Relaxed structures from a DFT study of interstitial C near the interface of SiO2 on the polar faces of 4H-SiC

They can include metastable forms and reference structures, such as a clean host or a free molecule. Learned potentials proposed many of the starting structures, and made any amorphous part.

A periodic cell (C183H16O126Si240, charge +1, net moment 1 μB), relaxed in HSE06:
565
Lattice="10.6704 11.089 0 -11.524 11.089 0 -0.8096 0.6209 25.9901" pbc="T T T"
C 4.057 4.628 0.505
C 3.629 15.72 0.507
C 3.164 7.616 0.619
C 2.736 18.708 0.638
C 0.963 5.294 0.726
C -4.949 6.856 0.712
C 6.159 6.852 0.694
C -2.833 9.024 0.707
C 8.271 9.025 0.706
C -3.567 12.13 0.737
C 7.533 12.13 0.74
C -6.594 12.717 0.654
C 4.502 12.717 0.65
C 0.54 16.385 0.73
C 1.883 2.376 0.769
C -1.088 3.046 0.8
C -1.922 6.058 0.811
C 0.166 8.279 0.793
C -5.798 9.811 0.79
C 5.303 9.811 0.779
C -8.783 10.556 0.771
C 2.31 10.553 0.755
C -0.684 11.195 0.766
C 10.421 11.198 0.777
C 1.454 13.466 0.76
C -1.513 14.135 0.798
C -4.494 14.972 0.783
C 6.599 14.972 0.79
C -2.34 17.151 0.812
C -0.247 19.374 0.814
Si 2.747 5.844 1.166
Si -7.9 13.981 1.236
Si 3.196 13.986 1.225
Si 2.321 16.936 1.177
Si -6.227 8.08 1.339
Si 4.878 8.072 1.309
Si 1.878 8.806 1.318
Si -4.071 10.321 1.275
Si 7.033 10.32 1.269
Si -5.79 16.211 1.291
Si 5.303 16.212 1.3
Si -3.671 18.404 1.348
Si 0.603 3.573 1.392
Si -2.367 4.311 1.399
Si -0.236 6.576 1.435
Si -3.251 7.314 1.353
Si -1.127 9.492 1.374
Si -7.067 11.039 1.368
Si 4.028 11.036 1.351
Si -10.068 11.746 1.389
Si 1.019 11.744 1.367
Si -4.932 13.259 1.355
Si 6.164 13.257 1.355
Si 0.176 14.664 1.39
Si -2.79 15.403 1.394
Si -0.655 17.669 1.443
Si 1.465 19.903 1.352
Si -1.545 20.584 1.382
Si -1.899 12.448 1.5
Si 9.203 12.449 1.506
C 2.747 5.836 3.121
C 2.321 16.926 3.133
C -3.229 7.312 3.237
C -6.224 8.066 3.224
C 4.885 8.052 3.187
C 1.88 8.789 3.201
C -4.07 10.307 3.194
C 7.034 10.305 3.191
C -7.066 11.032 3.247
C 4.023 11.023 3.24
C 1.022 11.751 3.245
C -4.935 13.236 3.24
C 6.161 13.232 3.244
C -7.907 13.983 3.165
C 3.19 13.989 3.15
C -5.797 16.194 3.194
C 5.295 16.192 3.203
C -3.648 18.403 3.233
C 1.477 19.89 3.239
C 0.615 3.603 3.269
C -2.37 4.347 3.272
C -0.233 6.562 3.288
C -1.108 9.514 3.257
C -10.058 11.754 3.268
C -1.932 12.472 3.334
C 9.171 12.473 3.341
C 0.19 14.695 3.268
C -2.791 15.442 3.267
C -0.649 17.657 3.296
C -1.525 20.606 3.264
Si 2.338 4.12 3.82
Si 4.446 6.331 3.813
Si 1.485 7.057 3.836
Si -4.511 8.567 3.836
Si 6.591 8.564 3.823
Si 3.589 9.256 3.788
Si 5.748 11.508 3.845
Si 2.73 12.279 3.805
Si -6.218 14.471 3.841
Si 4.876 14.469 3.844
Si 1.911 15.21 3.825
Si 4.017 17.425 3.828
Si 0.208 1.891 3.925
Si -0.66 4.835 3.891
Si -3.666 5.588 3.857
Si -1.525 7.797 3.885
Si -7.493 9.304 3.868
Si 0.607 10.019 3.862
Si -2.381 10.746 3.897
Si 8.728 10.746 3.9
Si -5.358 11.514 3.862
Si -8.341 12.265 3.858
Si -0.231 12.984 3.913
Si -3.234 13.72 3.888
Si 7.865 13.713 3.897
Si -1.082 15.93 3.894
Si -4.089 16.679 3.852
Si 1.069 18.157 3.855
Si -1.943 18.889 3.889
Si 0.192 21.112 3.882
C 2.342 4.125 5.733
C 4.455 6.338 5.723
C 1.477 7.055 5.733
C -4.511 8.562 5.737
C 6.592 8.56 5.728
C 3.577 9.214 5.655
C 2.713 12.275 5.701
C -6.215 14.47 5.741
C 1.92 15.202 5.745
C -4.082 16.684 5.744
C 4.025 17.427 5.733
C 0.2 1.895 5.799
C -0.664 4.838 5.769
C -3.661 5.588 5.75
C -1.521 7.802 5.768
C -7.489 9.302 5.762
C 0.61 10.025 5.764
C -2.382 10.753 5.778
C 8.727 10.752 5.78
C -5.358 11.505 5.754
C 5.722 11.481 5.76
C -8.34 12.263 5.761
C -0.249 12.991 5.786
C -3.238 13.724 5.768
C 7.855 13.706 5.782
C 4.88 14.459 5.751
C -1.082 15.938 5.773
C 1.069 18.158 5.751
C -1.936 18.895 5.772
C 0.2 21.117 5.775
Si 3.962 10.951 6.093
Si 4.891 8.059 6.348
Si 0.641 3.627 6.38
Si -2.376 4.353 6.373
Si 2.761 5.843 6.376
Si -0.229 6.566 6.363
Si -3.24 7.323 6.362
Si -6.214 8.064 6.372
Si 1.881 8.772 6.356
Si -1.102 9.527 6.394
Si -4.09 10.276 6.395
Si 7.028 10.262 6.394
Si -7.061 11.026 6.39
Si -10.039 11.757 6.404
Si 1.015 11.762 6.382
Si -1.966 12.487 6.38
Si 9.155 12.482 6.39
Si -4.947 13.227 6.375
Si 6.141 13.216 6.39
Si -7.913 13.983 6.385
Si 3.19 13.966 6.391
Si 0.209 14.716 6.381
Si -2.798 15.449 6.37
Si -5.794 16.196 6.354
Si 5.299 16.196 6.365
Si 2.336 16.928 6.385
Si -0.639 17.666 6.372
Si -3.653 18.412 6.359
Si 1.486 19.884 6.39
Si -1.502 20.618 6.398
C 3.546 10.892 7.876
C -0.22 6.574 8.239
C -3.238 7.332 8.238
C -2.792 15.451 8.248
C -5.795 16.209 8.238
C -0.63 17.673 8.248
C -3.646 18.424 8.238
C -1.498 1.4 8.264
C 0.655 3.638 8.258
C -2.351 4.366 8.252
C 2.769 5.863 8.276
C -6.207 8.065 8.267
C 4.904 8.098 8.26
C -9.172 8.797 8.28
C 1.866 8.768 8.259
C -1.104 9.538 8.28
C -4.091 10.284 8.286
C 7.139 10.268 8.287
C -7.06 11.027 8.286
C -10.032 11.766 8.293
C 0.935 11.803 8.281
C -1.991 12.496 8.252
C -4.957 13.225 8.257
C 6.194 13.243 8.282
C -7.91 13.986 8.283
C 3.196 13.951 8.312
C 0.218 14.722 8.261
C 5.301 16.199 8.252
C 2.335 16.93 8.284
C -1.462 20.623 8.282
C 4.528 11.161 8.698
Si -4.072 3.89 8.848
Si -1.934 6.119 8.827
Si -1.49 14.199 8.85
Si -4.532 14.951 8.835
Si -2.35 17.202 8.825
Si -1.04 3.116 8.854
Si 1.061 5.356 8.909
Si -4.933 6.836 8.893
Si -7.899 7.568 8.921
Si 3.197 7.588 8.922
Si 0.162 8.282 8.897
Si -2.815 9.047 8.903
Si -5.791 9.788 8.923
Si -8.757 10.526 8.917
Si 2.07 10.503 8.908
Si -11.739 11.271 8.913
Si -0.742 11.284 8.91
Si -3.676 12.016 8.916
Si 7.489 12.017 8.938
Si -6.647 12.749 8.94
Si -9.607 13.498 8.925
Si 1.468 13.499 8.945
Si -7.487 15.707 8.916
Si 3.604 15.71 8.931
Si 0.628 16.439 8.915
Si -5.344 17.915 8.886
Si -0.199 19.387 8.905
Si -3.144 20.119 8.909
Si 5.559 9.685 9.021
Si 4.552 12.942 9.134
C -1.034 3.103 10.713
C -1.926 6.131 10.674
C -1.468 14.186 10.709
C -4.536 14.942 10.683
C 6.571 14.953 10.7
C -2.353 17.214 10.672
C 1.061 5.355 10.816
C -4.926 6.838 10.788
C -7.897 7.575 10.824
C 3.207 7.585 10.822
C 0.198 8.306 10.784
C -2.802 9.051 10.795
C -5.786 9.79 10.826
C -8.763 10.531 10.804
C 2.33 10.547 10.766
C -11.754 11.281 10.803
C -0.676 11.283 10.798
C -3.649 12.018 10.825
C 7.462 12.024 10.849
C -9.609 13.508 10.829
C 1.489 13.512 10.847
C -7.479 15.709 10.82
C 3.615 15.713 10.838
C 0.63 16.437 10.823
C -5.348 17.925 10.784
C -0.218 19.388 10.793
C -3.203 20.138 10.804
C 5.357 9.769 10.882
C -6.642 12.748 10.867
C 4.477 12.815 10.993
Si -2.348 4.367 11.105
Si -2.788 15.449 11.093
Si -5.318 5.106 11.403
Si -0.25 6.57 11.398
Si -3.21 7.306 11.391
Si -9.19 8.808 11.423
Si 1.903 8.81 11.414
Si -1.086 9.55 11.395
Si -4.077 10.287 11.441
Si -10.04 11.774 11.411
Si 1.038 11.782 11.413
Si -5.746 16.185 11.389
Si -0.677 17.657 11.401
Si -3.628 18.392 11.393
Si -1.488 20.638 11.405
Si -1.491 1.437 11.469
Si 0.615 3.632 11.459
Si 2.773 5.853 11.453
Si 4.915 8.05 11.495
Si -6.191 8.068 11.469
Si 7.064 10.289 11.48
Si -7.071 11.006 11.483
Si 4.04 11.019 11.471
Si -1.943 12.524 11.46
Si -4.918 13.26 11.453
Si 6.22 13.287 11.518
Si -7.917 14 11.502
Si 0.175 14.721 11.466
Si 2.339 16.947 11.464
Si 3.165 14.033 11.566
C -2.347 4.344 12.827
C -2.78 15.434 12.815
C -5.272 5.089 13.28
C -0.276 6.543 13.294
C -3.189 7.276 13.282
C -9.211 8.805 13.294
C 1.886 8.811 13.282
C -1.077 9.565 13.26
C -4.073 10.286 13.327
C -10.037 11.777 13.265
C 1.054 11.773 13.263
C -5.7 16.178 13.267
C -0.706 17.627 13.299
C -3.615 18.364 13.285
C -1.494 20.655 13.271
C -1.498 1.462 13.442
C 0.574 3.637 13.407
C 2.793 5.87 13.354
C -6.172 8.063 13.406
C 4.928 8.058 13.421
C 7.04 10.289 13.354
C -7.071 10.988 13.403
C 4.026 10.988 13.394
C -1.939 12.548 13.431
C -4.899 13.274 13.381
C 6.22 13.282 13.431
C 0.138 14.723 13.415
C 2.36 16.957 13.366
C -7.935 14.021 13.461
C 3.152 14.031 13.505
Si -0.889 4.806 13.848
Si -3.447 5.446 13.8
Si -1.495 7.822 13.844
Si -1.329 15.889 13.848
Si -3.881 16.531 13.793
Si -2.717 2.895 13.905
Si -6.538 6.309 13.93
Si 4.562 6.301 13.929
Si 1.43 7.083 13.889
Si -10.466 10.057 13.888
Si 0.619 10.053 13.881
Si -2.366 10.78 13.93
Si 8.75 10.784 13.949
Si -3.166 13.978 13.875
Si 0.998 18.173 13.899
Si -1.919 18.91 13.85
Si 0.241 1.885 13.997
Si 2.255 4.207 14.04
Si -4.427 8.533 13.96
Si 6.677 8.53 13.974
Si -7.535 9.224 14.037
Si 3.561 9.223 14.037
Si -5.35 11.526 13.967
Si 5.752 11.525 13.982
Si -8.354 12.246 13.964
Si 2.737 12.242 13.97
Si -0.201 12.969 13.995
Si -6.169 14.511 13.961
Si 4.931 14.519 13.991
Si 1.812 15.302 14.065
C -2.352 4.429 15.144
C -2.802 15.502 15.132
H 1.271 7.164 15.335
H 0.834 18.249 15.345
O -1.551 7.95 15.472
O -10.417 10.227 15.529
O 0.667 10.215 15.523
O -1.974 19.036 15.479
O -6.305 6.176 15.556
O 4.799 6.163 15.553
O -4.098 8.565 15.587
O 7.007 8.564 15.6
O 3.321 8.945 15.648
O -2.356 10.515 15.557
O 8.755 10.516 15.575
O -5.458 11.54 15.581
O 5.615 11.523 15.592
O -8.563 12.128 15.592
O 2.528 12.103 15.594
O -6.006 14.724 15.589
O 5.096 14.74 15.614
O 0.441 1.672 15.654
O 1.993 4.499 15.651
O -7.769 8.946 15.651
O 0.007 12.749 15.65
O 1.537 15.597 15.671
Si -2.604 9.006 16.126
Si -3.022 20.094 16.137
H -2.363 4.476 16.229
Si -9.986 11.645 16.223
Si 1.1 11.629 16.221
H -2.821 15.542 16.217
Si -6.338 16.004 16.523
Si 4.751 16.025 16.536
H -0.699 1.783 17.092
Si 2.398 5.142 17.093
O 2.443 6.756 17.081
Si -8.026 8.258 17.114
Si 3.074 8.252 17.112
Si -5.304 11.844 17.147
H -1.125 12.87 17.096
Si 1.957 16.242 17.107
O 2.004 17.855 17.092
Si 5.788 11.84 17.155
O -4.071 12.866 17.323
O 7.022 12.862 17.317
O -7.648 15.662 17.399
O 3.437 15.675 17.404
O -4.843 5.302 17.673
O -2.345 8.945 17.691
O -6.636 12.558 17.744
O -5.257 16.369 17.657
O -2.764 20.033 17.702
O -6.57 8.194 17.795
O 4.532 8.197 17.79
O -9.875 11.505 17.822
O 1.216 11.491 17.819
O 4.457 12.555 17.751
O -1.083 1.561 17.948
O -5.034 10.41 17.859
O 6.068 10.41 17.87
O -1.506 12.644 17.952
O -9.021 9.112 18.059
O 2.076 9.1 18.06
O 1.503 4.595 18.321
O 1.07 15.692 18.339
Si -2.919 13.25 18.388
Si 8.173 13.251 18.383
O -2.402 3.784 18.508
O -2.817 14.871 18.511
Si -5.527 9.077 18.64
Si 5.573 9.073 18.643
O -2.162 6.48 18.708
O -2.582 17.569 18.712
Si -2.715 7.988 18.935
Si -9.625 10.329 18.939
Si 1.472 10.319 18.939
Si -3.137 19.075 18.943
O -4.325 8.079 19.042
O -4.748 19.164 19.044
Si -6.977 13.311 19.141
Si 4.117 13.312 19.146
Si -5.231 5.046 19.267
O -8.538 13.7 19.266
O 2.556 13.702 19.27
Si -5.652 16.131 19.253
O -6.049 14.579 19.416
O 5.046 14.581 19.415
Si -2.413 5.075 19.487
Si -2.835 16.163 19.489
Si 1.881 3.714 19.644
H -6.281 5.939 19.747
O 0.064 10.018 19.657
Si 1.452 14.804 19.654
H -6.702 17.03 19.721
O -0.364 21.112 19.654
O -3.354 12.55 19.78
O 7.742 12.55 19.776
O -6.242 9.565 19.988
O 4.856 9.561 19.99
O -3.884 5.232 20.144
O -4.31 16.321 20.136
O 0.526 3.01 20.18
O -8.594 10.665 20.162
O 2.506 10.66 20.158
O 0.099 14.098 20.191
O -2.055 8.594 20.262
O -6.573 12.259 20.287
O 4.522 12.259 20.291
O -2.478 19.68 20.271
O -1.316 4.851 20.642
O -1.743 15.94 20.649
Si -7.046 10.772 20.67
Si 4.052 10.769 20.67
Si -1.011 9.688 20.815
Si -1.435 20.778 20.817
O 2.433 4.659 20.868
O 2.008 15.745 20.88
Si -0.516 3.597 21.285
O -1.853 10.976 21.311
O 9.243 10.976 21.309
Si -2.853 12.252 21.279
Si 8.245 12.253 21.275
Si -0.944 14.687 21.293
O -1.556 2.459 21.73
O -1.985 13.548 21.735
O 1.049 6.693 21.756
O 0.628 17.786 21.765
O -0.245 9.01 22.071
O -0.665 20.104 22.072
Si 1.653 5.243 22.168
O -6.584 10.684 22.22
O 4.517 10.681 22.221
O -4.175 12.024 22.207
O 6.922 12.025 22.203
Si 1.225 16.334 22.177
O 0.414 4.214 22.481
O -0.016 15.306 22.489
Si 0.19 7.628 22.757
Si -0.232 18.723 22.763
Si -5.475 11.528 23.063
Si 5.626 11.527 23.061
O -1.128 6.786 23.22
O -1.551 17.879 23.221
O 2.532 5.496 23.504
O 2.104 16.586 23.513
O -6.299 12.657 23.844
O 4.801 12.657 23.84
O 1.144 7.911 24.041
O -2.27 4.455 24.124
O -2.696 15.55 24.127
O 0.714 19.006 24.053
O -7.413 14.783 24.236
O 3.686 14.786 24.238
O -1.343 2.028 24.337
O -6.021 5.988 24.325
O -7.169 8.176 24.287
O -4.428 8.243 24.301
O 3.936 8.182 24.275
O 2.375 10.11 24.337
O -4.938 10.649 24.297
O 6.167 10.651 24.295
O -0.008 11.248 24.342
O -1.771 13.119 24.332
O -6.451 17.076 24.313
O -4.847 19.334 24.29
O -8.718 10.112 24.354
O -2.393 10.371 24.351
O -11.1 11.246 24.353
O -8.899 12.666 24.382
O 2.2 12.666 24.372
O -2.812 21.462 24.356
Si -1.511 5.87 24.486
Si -1.932 16.964 24.488
Si -7.848 16.258 24.605
Si 3.25 16.262 24.611
Si -5.785 7.51 24.834
Si 5.32 7.508 24.818
Si -8.663 8.558 24.777
Si 2.438 8.555 24.759
Si -3.791 9.671 24.842
Si 7.314 9.671 24.839
Si -7.446 13.288 24.758
Si 3.652 13.288 24.752
Si -9.6 11.318 24.918
Si 1.494 11.318 24.902
Si -1.474 11.625 24.894
Si 9.63 11.626 24.904
Si -2.303 3.118 25.065
Si -2.73 14.208 25.063
O -0.105 5.658 25.308
O -0.527 16.75 25.311
O -2.552 6.752 25.37
O -4.079 13.227 25.354
O 7.017 13.23 25.358
O -2.967 17.852 25.372
H 0.99 3.004 25.665
H -0.681 8.849 25.689
H -6.639 10.441 25.688
H 4.468 10.451 25.676
H 0.56 14.103 25.657
H -5.273 15.581 25.679
H 5.82 15.58 25.686
H -1.074 19.949 25.71
